Relaxed crystal structures

Zr2SnO5 (P4/mmm), relaxed in r2SCAN+rVV10:
{"group": "P4/mmm", "cell": {"a": 3.918, "c": 8.547}, "sites": [["Zr", "2g", 0, 0, 0.2717], ["Sn", "1c", 0.5, 0.5, 0], ["O", "1b", 0, 0, 0.5], ["O", "4i", 0, 0.5, 0.1926]]}

Zr2SnO5 (P21/c), relaxed in r2SCAN+rVV10:
{"group": "P2_1/c", "cell": {"a": 15.152, "b": 5.234, "c": 5.316, "beta": 96.18}, "sites": [["Zr", "4e", 0.9248, 0.0401, 0.2216], ["Zr", "4e", 0.261, 0.0375, 0.168], ["Sn", "4e", 0.5863, 0.0275, 0.2782], ["O", "4e", 0.9829, 0.7576, 0.4818], ["O", "4e", 0.8555, 0.3353, 0.3636], ["O", "4e", 0.1917, 0.3362, 0.3119], ["O", "4e", 0.3229, 0.7517, 0.4316], ["O", "4e", 0.648, 0.7557, 0.539]]}

Zr2SnO5 (Pnma), relaxed in r2SCAN+rVV10:
{"group": "Pnma", "cell": {"a": 10.454, "b": 3.417, "c": 11.863}, "sites": [["Zr", "4c", 0.1285, 0.25, 0.3035], ["Zr", "4c", 0.1435, 0.25, 0.6399], ["Sn", "4c", 0.1387, 0.25, 0.9655], ["O", "4c", 0.4591, 0.25, 0.0965], ["O", "4c", 0.2138, 0.25, 0.1384], ["O", "4c", 0.2322, 0.25, 0.7988], ["O", "4c", 0.4757, 0.25, 0.7564], ["O", "4c", 0.222, 0.25, 0.4664]]}

Zr2SnO5 (P21/c), relaxed in r2SCAN+rVV10:
{"group": "P2_1/c", "cell": {"a": 30.21, "b": 5.246, "c": 5.308, "beta": 96.17}, "sites": [["Zr", "4e", 0.9624, 0.0416, 0.2213], ["Zr", "4e", 0.1307, 0.0414, 0.1709], ["Zr", "4e", 0.7941, 0.0403, 0.2719], ["Zr", "4e", 0.2991, 0.0374, 0.118], ["Sn", "4e", 0.6243, 0.0256, 0.328], ["Sn", "4e", 0.5389, -0.0115, 0.774], ["O", "4e", 0.9912, 0.7584, 0.4823], ["O", "4e", 0.1596, 0.7585, 0.4319], ["O", "4e", 0.823, 0.7577, 0.5326], ["O", "4e", 0.3305, 0.7516, 0.3824], ["O", "4e", 0.6556, 0.7563, 0.5893], ["O", "4e", 0.9282, 0.3408, 0.3595], ["O", "4e", 0.0964, 0.3409, 0.309], ["O", "4e", 0.7595, 0.3373, 0.4119], ["O", "4e", 0.2644, 0.3386, 0.2597], ["O", "4e", 0.4964, 0.7501, -0.0023]]}

Zr2SnO5 (Cmcm), relaxed in r2SCAN+rVV10:
{"group": "Cmcm", "cell": {"a": 3.954, "b": 11.105, "c": 11.154}, "sites": [["Zr", "8f", 0, 0.1362, 0.0665], ["Sn", "4c", 0, 0.8342, 0.25], ["O", "4c", 0, 0.1768, 0.25], ["O", "8f", 0, 0.0428, 0.6036], ["O", "8f", 0, 0.3092, 0.5461]]}

Zr2SnO5 (P21/m), relaxed in r2SCAN+rVV10:
{"group": "P2_1/m", "cell": {"a": 5.522, "b": 10.948, "c": 7.929, "beta": 105.16}, "sites": [["Zr", "4f", 0.2196, 0.0689, 0.4176], ["Zr", "4f", 0.2264, 0.0695, 0.9183], ["Sn", "2e", 0.7429, 0.25, 0.0304], ["Sn", "2e", 0.8382, 0.25, 0.6058], ["O", "2e", 0.0661, 0.25, 0.4082], ["O", "2e", 0.3407, 0.25, 0.8879], ["O", "4f", 0.1011, 0.0591, 0.6425], ["O", "4f", 0.1209, 0.0404, 0.1489], ["O", "4f", 0.4097, 0.5879, 0.9016], ["O", "4f", 0.4113, 0.6071, 0.5026]]}

Zr2SnO5 (P-1), relaxed in r2SCAN+rVV10:
{"group": "P-1", "cell": {"a": 5.237, "b": 5.154, "c": 16.181, "alpha": 88.85, "beta": 98.89, "gamma": 89.73}, "sites": [["Zr", "2i", 0.2688, 0.0372, 0.0684], ["Zr", "2i", 0.7181, 0.5358, 0.096], ["Zr", "2i", 0.2549, 0.4433, 0.233], ["Zr", "2i", 0.7041, 0.9444, 0.2602], ["Sn", "2i", 0.2384, 0.0024, 0.3985], ["Sn", "2i", 0.6938, 0.502, 0.4209], ["O", "2i", 0.943, 0.8006, 0.0433], ["O", "2i", 0.0422, 0.293, 0.1223], ["O", "2i", 0.9313, 0.6858, 0.2071], ["O", "2i", 0.033, 0.1832, 0.2901], ["O", "2i", 0.9122, 0.7668, 0.3702], ["O", "2i", 0.5444, 0.2532, 0.0059], ["O", "2i", 0.4424, 0.7428, 0.1592], ["O", "2i", 0.53, 0.2343, 0.1686], ["O", "2i", 0.4198, 0.7307, 0.3261], ["O", "2i", 0.5364, 0.2416, 0.3288]]}
